Relaxed structures: C2/m Ni3Sn4(001) on Fd-3m LiGa(100)

3 cells of Ni3Sn4(001) on 4 of LiGa(100), with [1-30] along [011]; the film is strained by +1.3% and +1.2% in the plane and −0.9% along its normal. The learned potential PET-MAD placed the film on the substrate, for up to three pairs of terminations. DFT then relaxed up to 6 Å on each side of the interface, with the rest of the substrate held and the rest of the film rigid, and the same atoms of each slab alone.

The interface (32 Ga, 32 Li, 27 Ni and 36 Sn atoms), relaxed in r2SCAN+rVV10:
127
Lattice="8.682 0 0 0 8.682 0 0 0 40.32" pbc="T T F"
Li 2.176 4.336 7.02
Li 6.517 4.336 7.02
Li 2.176 8.677 7.02
Li 6.517 8.677 7.02
Ga 0 2.173 7.438
Ga 4.341 2.173 7.438
Ga 0 6.514 7.438
Ga 4.341 6.514 7.438
Ga 0.002 0 8.937
Ga 4.343 0 8.937
Ga 0.002 4.341 8.937
Ga 4.343 4.341 8.937
Li 2.172 2.171 8.986
Li 6.513 2.171 8.986
Li 2.172 6.512 8.986
Li 6.513 6.512 8.986
Li 0.003 2.172 10.529
Li 4.344 2.172 10.529
Li 0.003 6.513 10.529
Li 4.344 6.513 10.529
Ga 2.171 4.34 10.559
Ga 6.512 4.34 10.559
Ga 2.171 8.681 10.559
Ga 6.512 8.681 10.559
Li 0.001 0.001 12.092
Li 4.342 0.001 12.092
Ga 2.171 2.17 12.11
Ga 6.512 2.17 12.11
Li 0.001 4.342 12.092
Li 4.342 4.342 12.092
Ga 2.171 6.511 12.11
Ga 6.512 6.511 12.11
Ga 4.356 2.167 13.633
Ga 0.012 6.486 13.641
Li 2.244 0.007 13.693
Li 6.466 0.057 13.702
Ga 8.656 2.216 13.706
Li 2.132 4.298 13.694
Li 6.473 4.291 13.693
Ga 4.336 6.523 13.715
Ga 0.023 0.015 15.083
Li 2.137 6.434 15.19
Li 6.588 6.488 15.18
Ga 4.378 0.149 15.341
Li 2.356 2.189 15.313
Ga 4.271 4.23 15.28
Ga 8.611 4.373 15.286
Li 6.306 2.211 15.472
Li 4.398 6.476 16.552
Ga 2.144 0.001 16.679
Li 0.078 2.071 16.683
Li 0.019 6.699 16.712
Ga 6.679 8.641 16.768
Ga 2.113 4.338 16.885
Ga 6.267 4.355 16.941
Li 3.917 2.372 18.039
Li 8.457 4.516 18.11
Ga 2.196 6.612 18.116
Ga 6.576 6.599 18.296
Ga 6.696 2.006 18.372
Li 4.463 8.307 18.438
Li 0.489 8.637 18.802
Ga 1.311 2.631 18.92
Li 4.173 5.243 18.914
Sn 8.675 6.298 20.257
Sn 2.893 0.784 20.413
Ni 5.488 1.088 20.384
Ni 2.635 6.804 20.403
Sn 5.715 3.623 20.497
Ni 8.434 3.711 20.453
Sn 5.268 7.093 20.846
Sn 8.026 1.218 21.038
Sn 2.408 4.213 20.969
Ni 1.045 8.211 21.822
Ni 6.892 5.364 21.953
Ni 3.972 2.474 22.081
Sn 5.632 0.768 22.921
Sn 8.567 3.669 22.939
Sn 2.806 6.606 22.909
Sn 2.173 1.314 23.459
Sn 5.116 4.249 23.529
Sn 8.02 7.121 23.458
Ni 8.244 1.056 23.649
Ni 2.458 3.985 23.604
Ni 5.392 6.871 23.577
Ni 0.708 2.834 25.247
Ni 3.602 5.728 25.247
Ni 6.496 8.622 25.247
Sn 6.732 2.601 25.357
Sn 0.944 5.495 25.357
Sn 3.838 8.389 25.357
Sn 0.39 0.266 25.986
Sn 3.284 3.16 25.986
Sn 6.178 6.054 25.986
Ni 4.964 1.492 26.921
Ni 7.858 4.386 26.921
Ni 2.07 7.28 26.921
Sn 0.86 2.718 27.857
Sn 3.754 5.612 27.857
Sn 6.648 8.506 27.857
Sn 3.196 0.387 28.482
Sn 6.09 3.281 28.482
Sn 0.302 6.175 28.482
Ni 0.539 0.153 28.597
Ni 3.433 3.047 28.597
Ni 6.327 5.941 28.597
Ni 1.687 1.896 30.215
Ni 4.581 4.79 30.215
Ni 7.475 7.684 30.215
Sn 7.737 1.633 30.381
Sn 1.949 4.527 30.381
Sn 4.843 7.421 30.381
Sn 4.257 2.221 30.892
Sn 7.151 5.115 30.892
Sn 1.363 8.009 30.892
Ni 5.952 0.522 31.926
Ni 0.164 3.416 31.926
Ni 3.058 6.31 31.926
Sn 1.812 1.765 32.954
Sn 4.706 4.659 32.954
Sn 7.601 7.553 32.954
Ni 4.392 2.078 33.328
Ni 7.286 4.972 33.328
Ni 1.498 7.866 33.328
Sn 6.951 2.417 33.391
Sn 1.163 5.311 33.391
Sn 4.057 8.205 33.391

The strained slab of C2/m Ni3Sn4(001) alone (27 Ni and 36 Sn atoms), relaxed in r2SCAN+rVV10:
63
Lattice="8.682 0 0 0 8.682 0 0 0 26.88" pbc="T T F"
Sn 2.911 0.624 6.949
Sn 5.805 3.518 6.949
Sn 0.017 6.412 6.949
Ni 5.472 0.956 7.036
Ni 8.366 3.85 7.036
Ni 2.578 6.744 7.036
Sn 8.049 1.273 7.423
Sn 2.261 4.167 7.423
Sn 5.155 7.061 7.423
Ni 3.927 2.503 8.441
Ni 6.821 5.397 8.441
Ni 1.033 8.291 8.441
Sn 5.623 0.805 9.463
Sn 8.517 3.699 9.463
Sn 2.729 6.593 9.463
Sn 2.164 1.371 9.97
Sn 5.058 4.265 9.97
Sn 7.952 7.159 9.97
Ni 8.21 1.112 10.131
Ni 2.422 4.006 10.131
Ni 5.316 6.9 10.131
Ni 0.662 2.867 11.766
Ni 3.556 5.761 11.766
Ni 6.45 8.655 11.766
Sn 6.686 2.634 11.876
Sn 0.898 5.528 11.876
Sn 3.792 8.422 11.876
Sn 0.344 0.299 12.505
Sn 3.238 3.193 12.505
Sn 6.132 6.087 12.505
Ni 4.918 1.525 13.44
Ni 7.812 4.419 13.44
Ni 2.024 7.313 13.44
Sn 0.814 2.751 14.376
Sn 3.708 5.645 14.376
Sn 6.602 8.539 14.376
Sn 3.15 0.42 15
Sn 6.045 3.314 15
Sn 0.257 6.208 15
Ni 0.493 0.186 15.117
Ni 3.387 3.08 15.117
Ni 6.281 5.974 15.117
Ni 1.641 1.929 16.734
Ni 4.535 4.823 16.734
Ni 7.429 7.717 16.734
Sn 7.691 1.666 16.9
Sn 1.903 4.56 16.9
Sn 4.797 7.454 16.9
Sn 4.211 2.254 17.411
Sn 7.105 5.148 17.411
Sn 1.317 8.042 17.411
Ni 5.906 0.555 18.445
Ni 0.118 3.449 18.445
Ni 3.012 6.343 18.445
Sn 1.767 1.798 19.473
Sn 4.661 4.692 19.473
Sn 7.555 7.586 19.473
Ni 4.346 2.111 19.847
Ni 7.24 5.005 19.847
Ni 1.452 7.899 19.847
Sn 6.905 2.45 19.91
Sn 1.117 5.344 19.91
Sn 4.011 8.238 19.91
